Relaxed surfaces of GeCu3 (Fm-3m)

Miller indices refer to the conventional cell with roughly a = 5.8 Å. A slab's termination, or an adsorbate's site, needn't be the most stable one. Unless it was free, the lattice is the bulk crystal's, which may come from another functional.

A (111) slab (15 Cu and 5 Ge atoms), relaxed in r2SCAN with the first 10 atoms held:
20
Lattice="4.1301 0 0 -2.0651 3.5768 0 0 0 30.1582" pbc="T T F"
Cu 0 0 11.285
Ge 0 2.385 12.128
Cu 2.065 1.192 12.971
Cu 0 0 13.814
Cu 0 2.385 14.658
Ge 2.065 1.192 15.501
Cu 0 0 16.344
Cu 0 2.385 17.187
Cu 2.065 1.192 18.03
Ge 0 0 18.873
Ge 0 2.391 7.304
Cu 2.065 1.198 7.931
Cu 0 0.005 8.74
Cu 0 2.388 9.723
Cu 2.065 1.194 10.364
Cu 0 2.393 19.802
Cu 2.065 1.204 20.442
Cu 0 0.019 21.555
Ge 0 2.405 22.395
Cu 2.065 1.215 22.79

A (110) slab (21 Cu and 7 Ge atoms), relaxed in r2SCAN with the first 12 atoms held:
28
Lattice="4.1301 0 0 0 5.8409 0 0 0 26.5304" pbc="T T F"
Ge 0 0 11.2
Cu 2.065 1.46 11.2
Cu 0 2.92 11.2
Cu 2.065 4.381 11.2
Cu 2.065 0 13.265
Cu 0 1.46 13.265
Ge 2.065 2.92 13.265
Cu 0 4.381 13.265
Ge 0 0 15.33
Cu 2.065 1.46 15.33
Cu 0 2.92 15.33
Cu 2.065 4.381 15.33
Ge 0 0 6.91
Cu 2.065 1.366 7.105
Cu 2.065 4.474 7.105
Cu 0 2.92 7.182
Ge 2.065 2.92 9.033
Cu 0 1.394 9.15
Cu 0 4.447 9.15
Cu 2.065 0 9.187
Cu 2.065 0 17.344
Cu 0 1.394 17.38
Cu 0 4.447 17.38
Ge 2.065 2.92 17.497
Cu 0 2.92 19.348
Cu 2.065 1.366 19.426
Cu 2.065 4.474 19.426
Ge 0 0 19.62

A (211) slab (27 Cu and 9 Ge atoms), relaxed in r2SCAN with the first 12 atoms held:
36
Lattice="4.1301 0 0 0 10.1167 0 0 0 23.6781" pbc="T T F"
Cu 0 0.843 10.647
Ge 0 3.372 10.647
Cu 0 5.901 10.647
Cu 0 8.431 10.647
Ge 2.065 0 11.839
Cu 2.065 2.529 11.839
Cu 2.065 5.058 11.839
Cu 2.065 7.588 11.839
Cu 0 1.686 13.031
Cu 0 4.215 13.031
Ge 0 6.744 13.031
Cu 0 9.274 13.031
Ge 2.065 3.22 7.184
Cu 2.065 0.71 7.385
Cu 2.065 5.687 7.392
Cu 2.065 8.255 7.425
Ge 0 9.575 7.814
Cu 0 1.962 8.001
Cu 0 4.445 8.099
Cu 0 7.022 8.109
Cu 2.065 1.941 9.499
Ge 2.065 6.882 9.524
Cu 2.065 4.38 9.55
Cu 2.065 9.521 9.56
Cu 2.065 0.595 14.119
Cu 2.065 5.737 14.128
Ge 2.065 3.235 14.154
Cu 2.065 8.176 14.179
Cu 0 3.095 15.569
Cu 0 5.672 15.58
Cu 0 8.154 15.677
Ge 0 0.541 15.864
Cu 2.065 1.862 16.253
Cu 2.065 4.43 16.286
Cu 2.065 9.407 16.293
Ge 2.065 6.896 16.494

A (331) slab (48 Cu and 16 Ge atoms), relaxed in r2SCAN with the first 22 atoms held:
64
Lattice="8.2603 0 0 2.0651 9.0014 0 0 0 24.8599" pbc="T T F"
Cu 2.065 5.211 10.755
Cu 6.195 5.211 10.755
Cu 4.13 3.79 11.09
Cu 8.26 3.79 11.09
Cu 2.065 2.369 11.425
Cu 6.195 2.369 11.425
Ge 4.13 0.948 11.76
Ge 8.26 0.948 11.76
Cu 4.13 8.528 12.095
Cu 8.26 8.528 12.095
Cu 2.065 7.106 12.43
Cu 6.195 7.106 12.43
Cu 4.13 5.685 12.765
Cu 8.26 5.685 12.765
Ge 2.065 4.264 13.1
Ge 6.195 4.264 13.1
Cu 4.13 2.843 13.435
Cu 8.26 2.843 13.435
Cu 2.065 1.421 13.77
Cu 6.195 1.421 13.77
Cu 0 0 14.105
Cu 4.13 0 14.105
Ge 3.732 0.018 7.62
Cu 3.654 2.614 7.588
Cu 5.848 1.237 7.652
Cu 1.58 1.273 7.659
Ge 9.951 8.868 7.76
Cu 3.797 7.701 8.143
Cu 7.837 7.664 8.067
Ge 5.797 3.67 8.386
Cu 1.671 6.312 8.419
Cu 5.797 6.26 8.419
Ge 1.655 3.636 8.563
Cu 3.716 4.88 8.742
Cu 7.858 4.914 8.726
Cu 7.845 2.334 8.832
Cu 4.473 1.805 9.634
Cu 2.259 0.526 9.848
Cu 6.535 0.435 9.87
Cu 6.346 8.129 10.077
Cu 2.279 8.036 10.172
Ge 4.209 6.612 10.413
Ge 8.298 6.661 10.407
Ge 4.051 7.601 14.447
Ge 8.222 7.552 14.453
Cu 5.981 6.176 14.688
Cu 1.915 6.083 14.783
Cu 3.936 4.686 15.012
Cu 7.92 4.777 14.989
Cu 1.723 3.406 15.226
Cu 6.611 2.878 16.028
Cu 2.479 0.332 16.118
Cu 6.598 0.298 16.134
Ge 4.54 1.575 16.297
Cu 6.59 7.901 16.441
Cu 2.463 7.953 16.441
Ge 0.398 1.542 16.474
Cu 4.463 6.512 16.717
Cu 8.683 6.549 16.793
Ge 6.569 5.344 17.1
Cu 4.616 3.938 17.201
Cu 8.607 3.974 17.208
Ge 2.463 5.194 17.24
Cu 2.541 2.597 17.272
